Relaxed structures: C2/c Al2Ge2O7(11-1) on R3m CsGeI3(11-20)

2 cells of Al2Ge2O7(11-1) on 2 of CsGeI3(11-20), with [112] along [2-201]; the film is strained by +5.0% and −3.2% in the plane and −0.8% along its normal. The learned potential PET-MAD placed the film on the substrate, for up to three pairs of terminations. DFT then relaxed up to 6 Å on each side of the interface, with the rest of the substrate held and the rest of the film rigid, and the same atoms of each slab alone.

The interface (32 Al, 12 Cs, 44 Ge, 36 I and 112 O atoms), relaxed in r2SCAN+rVV10:
236
Lattice="-5.7222 8.5009 0 -6.1884 -8.5009 0 0 0 60.48" pbc="T T F"
I -8.738 2.799 7.768
I -2.783 2.799 7.768
I -6.011 0.033 9.444
I -0.056 0.033 9.444
Ge -8.727 0.594 9.359
Ge -2.771 0.594 9.359
Cs -6.025 -4.284 9.922
Cs -5.792 4.217 9.922
I -8.998 -2.192 11.673
I -3.043 -2.192 11.673
I -8.875 1.965 11.739
I -2.919 1.965 11.739
I -6.125 -4.286 13.78
Ge -8.867 -4 13.78
Ge -2.912 -4 13.78
Cs -5.957 -0.002 13.78
Cs -0.002 -0.002 13.78
I -5.892 4.215 13.78
I -9.018 -2.18 15.846
I -3.062 -2.18 15.846
I -8.901 2.07 15.883
I -2.946 2.07 15.883
Cs -6.073 -4.253 17.949
I -6.008 -0.036 17.949
I -0.053 -0.035 17.949
Ge -8.751 0.25 17.949
Ge -2.795 0.25 17.949
Cs -5.84 4.248 17.949
I -8.901 2.07 20.015
I -2.946 2.07 20.015
I -9.018 -2.18 20.053
I -3.062 -2.18 20.053
I -6.125 -4.286 22.119
Ge -8.867 -4 22.119
Ge -2.912 -4 22.119
Cs -5.957 -0.002 22.119
Cs -0.002 -0.002 22.119
I -5.892 4.215 22.119
I -9.018 -2.18 24.185
I -3.062 -2.18 24.185
I -8.901 2.07 24.223
I -2.946 2.07 24.223
Cs -6.073 -4.253 26.289
I -6.008 -0.036 26.289
I -0.053 -0.035 26.289
Ge -8.751 0.25 26.289
Ge -2.795 0.25 26.289
Cs -5.84 4.248 26.289
I -9.189 -2.404 28.178
I -8.809 2.133 28.332
I -2.959 -2.234 28.415
I -2.926 2.066 28.372
I -6.108 -3.654 30.339
Cs -5.928 0.248 30.258
Ge -8.849 -3.922 30.37
I -6.034 4.285 30.747
Ge -2.731 -3.012 30.998
Cs -5.27 -7.029 31.454
I -2.428 -0.347 31.85
I -9.189 -1.663 31.902
O -9.366 2.868 33.9
O -6.04 7.085 33.927
O -6.914 -6.603 33.955
O -7.468 -3.464 33.981
O -4.198 -2.359 34.038
O -4.659 0.842 33.961
O -5.209 4.075 34.214
O -8.343 -0.063 34.309
Al -8.311 -1.909 34.529
Al -0.938 0.148 34.635
Ge -7.125 -5.013 34.718
Al -4.109 -4.043 34.726
Ge -4.064 -0.693 34.651
Al -5.25 2.367 34.693
Ge -8.525 1.6 34.83
Ge -5.323 5.74 34.78
O -9.876 -2.303 35.363
O -6.89 2.064 35.391
O -2.513 -0.258 35.605
O -2.321 3.098 35.671
O -5.642 -4.543 35.78
O -8.582 4.509 35.852
O -6.143 -8.229 36.019
O -4.976 -0.838 36.13
O -7.716 -1.973 36.302
O -9.285 1.669 36.41
O -4.738 2.275 36.421
O -6.049 5.781 36.391
Ge -10.632 0.793 37.029
Ge -7.479 5.046 36.996
Ge -6.339 -1.22 37.103
Ge -3.279 3.008 37.09
Al -9.335 -2.279 37.177
Al -6.349 1.957 37.241
Al -2.582 -0.29 37.565
Al -5.655 -4.54 37.672
O -6.817 0.317 37.704
O -3.577 4.577 37.688
O -10.063 -0.698 37.807
O -7.021 3.556 37.846
O -2.624 -2.174 37.885
O -5.71 -6.433 37.988
O -5.658 -2.602 38.03
O -2.554 1.638 37.976
O -7.198 -4.705 38.661
O -4.13 -4.377 38.656
O -4.063 -0.449 38.698
O -1.073 -0.146 38.654
Al -4.094 -2.406 38.945
O -8.418 -2.016 38.895
O -5.362 2.226 38.918
Al -7.214 -6.707 38.953
O -8.985 1.28 39.197
O -5.89 5.531 39.197
Al -9.263 -0.442 39.48
Al -6.169 3.808 39.48
Ge -7.888 -3.47 39.769
Ge -4.794 0.781 39.769
Ge -9.238 2.874 39.785
Ge -6.143 7.124 39.785
O -10.807 -0.753 40.391
O -6.185 -0.055 40.397
O -7.713 3.497 40.391
O -3.091 4.196 40.397
O -6.966 -6.774 40.658
O -3.872 -2.523 40.658
O -6.764 -3.06 40.986
O -3.67 1.19 40.986
O -4.453 -5.52 41.249
O -1.359 -1.27 41.249
O -8.647 -0.579 41.249
O -5.553 3.671 41.249
Ge -5.843 -6.358 41.875
Ge -2.749 -2.108 41.875
Ge -7.125 0.047 41.861
Ge -4.031 4.298 41.861
Al -10.192 -0.887 42.162
Al -7.098 3.364 42.162
O -7.381 1.642 42.447
O -4.286 5.892 42.447
Al -6.56 -3.165 42.693
O -11.003 0.686 42.746
Al -3.466 1.086 42.693
O -7.909 4.936 42.746
O -6.595 -5.116 42.909
O -3.5 -0.865 42.909
O -6.528 -1.202 42.992
O -3.434 3.048 42.992
O -5.018 -3.025 43.621
O -1.924 1.225 43.621
O -8.048 -3.361 43.701
O -4.954 0.889 43.701
Al -8.08 -5.31 43.92
Al -4.986 -1.06 43.92
O -9.357 -0.662 43.862
O -6.262 3.589 43.862
O -9.891 2.634 44.164
O -6.796 6.884 44.164
Al -10.169 0.911 44.447
Al -7.075 5.161 44.447
Ge -8.794 -2.116 44.736
Ge -5.7 2.134 44.736
Ge -4.421 -4.274 44.752
Ge -1.327 -0.023 44.752
O -5.991 -7.901 45.358
O -2.896 -3.65 45.358
O -7.091 1.299 45.364
O -3.997 5.549 45.364
O -7.872 -5.42 45.625
O -4.778 -1.17 45.625
O -7.67 -1.707 45.953
O -4.576 2.544 45.953
O -5.359 -4.167 46.216
O -2.265 0.084 46.216
O -9.553 0.774 46.216
O -6.459 5.025 46.216
Ge -6.749 -5.005 46.842
Ge -3.655 -0.754 46.842
Ge -8.031 1.401 46.827
Ge -4.937 5.652 46.827
Al -11.099 0.467 47.128
Al -8.004 4.717 47.128
O -8.287 2.995 47.414
O -5.192 7.246 47.414
O -6.187 -6.461 47.713
O -3.093 -2.211 47.713
Al -7.466 -1.811 47.659
Al -4.372 2.439 47.659
O -7.39 0.137 47.92
O -4.296 4.387 47.92
O -7.47 -3.8 47.967
O -4.376 0.45 47.967
O -8.961 -2.066 48.662
O -5.938 -1.647 48.658
O -5.867 2.185 48.662
O -2.844 2.603 48.658
O -10.249 0.739 48.779
O -7.155 4.99 48.779
O -4.739 -4.536 48.86
O -1.645 -0.286 48.86
Al -9.014 -3.958 49.009
Al -5.92 0.293 49.009
Al -5.198 -6.162 49.4
Al -2.104 -1.912 49.4
Ge -5.129 -2.996 49.504
Ge -2.035 1.254 49.504
Ge -9.701 -0.735 49.599
Ge -6.607 3.516 49.599
O -6.807 -6.475 50.223
O -3.713 -2.225 50.223
O -7.985 2.779 50.298
O -4.89 7.029 50.298
O -8.385 -0.18 50.485
O -5.29 4.07 50.485
O -8.94 -3.955 50.925
O -6.059 -3.382 50.887
O -5.846 0.296 50.925
O -2.965 0.869 50.887
O -4.669 -6.187 51.278
O -1.575 -1.937 51.278
Ge -7.432 -3.522 51.923
Al -7.477 -0.16 51.917
Ge -4.338 0.728 51.923
Ge -8.753 2.778 51.884
Al -4.383 4.09 51.917
Ge -5.659 7.028 51.884
Al -6.314 -6.566 51.975
Al -3.22 -2.315 51.975
O -6.254 -8.299 52.447
O -3.159 -4.049 52.447
O -7.569 -1.874 52.548
O -4.475 2.376 52.548
O -7.09 -5.093 52.682
O -3.996 -0.843 52.682
O -8.01 1.396 52.69
O -4.916 5.646 52.69

The strained slab of C2/c Al2Ge2O7(11-1) alone (32 Al, 32 Ge and 112 O atoms), relaxed in r2SCAN+rVV10:
176
Lattice="-5.7222 8.5009 0 -6.1884 -8.5009 0 0 0 32" pbc="T T F"
O -7.572 -3.401 6.634
O -4.476 0.849 6.635
O -9.286 2.859 6.618
O -6.193 7.11 6.618
O -7.112 -6.618 6.768
O -4.015 -2.368 6.767
O -8.403 -0.191 6.867
O -5.309 4.06 6.868
Al -8.343 -1.926 7.34
Al -5.248 2.324 7.34
Ge -7.224 -4.97 7.395
Al -4.088 -4.084 7.399
Ge -4.13 -0.721 7.395
Al -0.994 0.167 7.399
Ge -8.533 1.486 7.43
Ge -5.439 5.736 7.43
O -9.988 -2.304 8.033
O -6.893 1.947 8.033
O -5.709 -4.541 8.393
O -2.615 -0.29 8.394
O -5.483 -0.853 8.453
O -2.384 3.401 8.459
O -6.234 -8.312 8.799
O -3.143 -4.061 8.801
O -9.279 1.484 9.025
O -6.186 5.735 9.024
O -7.852 -2.011 9.087
O -4.757 2.24 9.088
Ge -10.664 0.749 9.715
Ge -7.571 5 9.716
Ge -6.438 -1.242 9.818
Ge -3.344 3.009 9.819
Al -9.464 -2.33 9.909
Al -6.369 1.92 9.909
Al -5.646 -4.539 10.305
Al -2.552 -0.288 10.306
O -10.127 -0.732 10.534
O -6.828 0.3 10.455
O -7.032 3.519 10.534
O -3.736 4.551 10.456
O -5.704 -6.428 10.64
O -2.611 -2.177 10.641
O -5.635 -2.599 10.656
O -2.541 1.652 10.658
O -7.193 -4.694 11.34
O -4.098 -0.443 11.34
O -4.169 -4.38 11.381
O -1.075 -0.129 11.38
Al -7.202 -6.675 11.643
Al -4.109 -2.425 11.643
O -8.451 -2.035 11.604
O -5.357 2.215 11.603
O -8.997 1.269 11.895
O -5.903 5.52 11.895
Al -9.275 -0.454 12.177
Al -6.181 3.797 12.177
Ge -7.9 -3.481 12.466
Ge -4.806 0.77 12.466
Ge -9.25 2.862 12.482
Ge -6.156 7.113 12.482
O -10.819 -0.764 13.088
O -6.197 -0.066 13.094
O -7.725 3.486 13.088
O -3.103 4.185 13.094
O -6.978 -6.785 13.355
O -3.884 -2.535 13.355
O -6.776 -3.071 13.683
O -3.682 1.179 13.683
O -4.466 -5.531 13.946
O -1.371 -1.281 13.946
O -8.659 -0.59 13.946
O -5.565 3.66 13.946
Ge -5.855 -6.369 14.572
Ge -2.761 -2.119 14.572
Ge -7.137 0.036 14.558
Ge -4.043 4.287 14.558
Al -10.205 -0.898 14.858
Al -7.11 3.353 14.858
O -7.393 1.631 15.144
O -4.299 5.881 15.144
Al -6.572 -3.176 15.39
O -11.015 0.675 15.443
Al -3.478 1.074 15.39
O -7.921 4.925 15.443
O -6.607 -5.127 15.606
O -3.513 -0.877 15.606
O -6.54 -1.213 15.689
O -3.446 3.037 15.689
O -5.03 -3.037 16.318
O -1.936 1.214 16.318
O -8.061 -3.372 16.398
O -4.966 0.878 16.398
Al -8.092 -5.322 16.617
Al -4.998 -1.071 16.617
O -9.369 -0.673 16.559
O -6.275 3.578 16.559
O -9.903 2.623 16.861
O -6.809 6.873 16.861
Al -10.181 0.9 17.144
Al -7.087 5.15 17.144
Ge -4.434 -4.285 17.449
Ge -8.806 -2.127 17.433
Ge -1.339 -0.035 17.449
Ge -5.712 2.123 17.433
O -6.003 -7.912 18.055
O -2.909 -3.661 18.055
O -7.103 1.288 18.061
O -4.009 5.538 18.061
O -7.884 -5.432 18.322
O -4.79 -1.181 18.322
O -7.682 -1.718 18.65
O -4.588 2.533 18.65
O -5.372 -4.178 18.913
O -2.277 0.073 18.913
O -9.566 0.763 18.913
O -6.471 5.014 18.913
Ge -6.761 -5.016 19.539
Ge -3.667 -0.766 19.539
Ge -8.043 1.39 19.524
Ge -4.949 5.64 19.524
Al -11.111 0.456 19.825
Al -8.017 4.706 19.825
O -8.299 2.984 20.111
O -5.205 7.235 20.111
O -6.199 -6.473 20.41
O -3.105 -2.222 20.41
Al -7.479 -1.823 20.356
Al -4.384 2.428 20.356
O -7.402 0.126 20.617
O -4.308 4.376 20.617
O -7.483 -3.811 20.664
O -4.388 0.439 20.664
O -8.973 -2.077 21.359
O -5.95 -1.658 21.355
O -5.879 2.173 21.359
O -2.856 2.592 21.355
O -10.261 0.728 21.476
O -7.167 4.978 21.476
O -4.751 -4.548 21.557
O -1.657 -0.297 21.557
Al -9.026 -3.969 21.706
Al -5.932 0.282 21.706
Al -5.21 -6.173 22.097
Al -2.116 -1.923 22.097
Ge -5.141 -3.007 22.201
Ge -2.047 1.243 22.201
Ge -9.713 -0.746 22.296
Ge -6.619 3.504 22.296
O -6.819 -6.487 22.92
O -3.725 -2.236 22.92
O -7.997 2.767 22.995
O -4.903 7.018 22.995
O -8.397 -0.191 23.182
O -5.303 4.059 23.182
O -8.952 -3.966 23.622
O -6.071 -3.393 23.584
O -5.858 0.285 23.622
O -2.977 0.858 23.584
O -4.681 -6.198 23.975
O -1.587 -1.948 23.975
Ge -7.444 -3.534 24.62
Al -7.489 -0.171 24.614
Ge -4.35 0.717 24.62
Ge -8.766 2.767 24.581
Al -4.395 4.079 24.614
Ge -5.671 7.017 24.581
Al -6.327 -6.577 24.672
Al -3.232 -2.326 24.672
O -6.266 -8.31 25.144
O -3.172 -4.06 25.144
O -7.581 -1.886 25.245
O -4.487 2.365 25.245
O -7.102 -5.105 25.379
O -4.008 -0.854 25.379
O -8.022 1.385 25.387
O -4.928 5.635 25.387
